Relaxed point defects in Mn5Ge3 (P63/mcm)

Each is one defect in a periodic cell, named by the atoms that it adds and removes. Nearby atoms may have rearranged, and its site needn't be the most stable one. Unless it was free, the lattice is the bulk crystal's, which may come from another functional.

One interstitial H atom (Ge18HMn30, net moment 92.1 μB), relaxed in r2SCAN with the lattice free:
49
Lattice="7.1958 0 5.0073 -3.5979 6.2318 5.0073 0 0 15.0218" pbc="T T T"
Mn 1.722 0.005 1.242
Ge 2.828 0.005 3.74
Mn 0.857 1.51 3.746
Mn 1.726 0.005 6.244
Mn 6.316 1.507 6.249
Ge 1.413 2.474 6.223
Ge 4.34 0.005 6.253
Mn 3.577 2.087 7.496
Mn -0.004 4.154 7.496
Ge 2.821 0.005 8.747
Mn 0.885 1.559 8.695
Ge 5.763 2.465 8.747
Mn 5.445 0.005 8.753
Ge 2.174 3.792 8.754
Mn 3.58 2.085 9.999
Mn -0.008 4.156 9.999
Ge 4.333 0.005 11.23
Mn 1.709 0.005 11.27
Mn 6.314 1.511 11.251
Ge 1.414 2.475 11.263
Ge 5.007 3.775 11.26
Mn 2.719 4.735 11.256
Mn 3.586 2.072 12.503
Mn -0.021 4.155 12.503
Mn 5.39 0.005 13.702
Ge 2.81 0.005 13.762
Mn 0.86 1.517 13.771
Ge 5.767 2.459 13.754
Ge 2.165 3.777 13.754
Mn 4.454 4.732 13.76
Mn 3.586 2.077 15.006
Mn -0.018 4.158 15.006
H 7.183 0.005 15.498
Ge 5.011 3.768 16.238
Ge 4.331 0.005 16.27
Mn 6.323 1.496 16.278
Ge 1.409 2.467 16.267
Mn 2.716 4.731 16.258
Mn 3.594 2.088 17.51
Mn -0.012 4.17 17.51
Mn 4.482 4.683 18.709
Mn 5.438 0.005 18.778
Ge 5.772 2.45 18.769
Ge 2.169 3.783 18.761
Mn 3.59 2.086 20.013
Mn -0.012 4.165 20.013
Ge 5.012 3.767 21.277
Mn 2.725 4.746 21.285
Mn 4.458 4.726 23.786
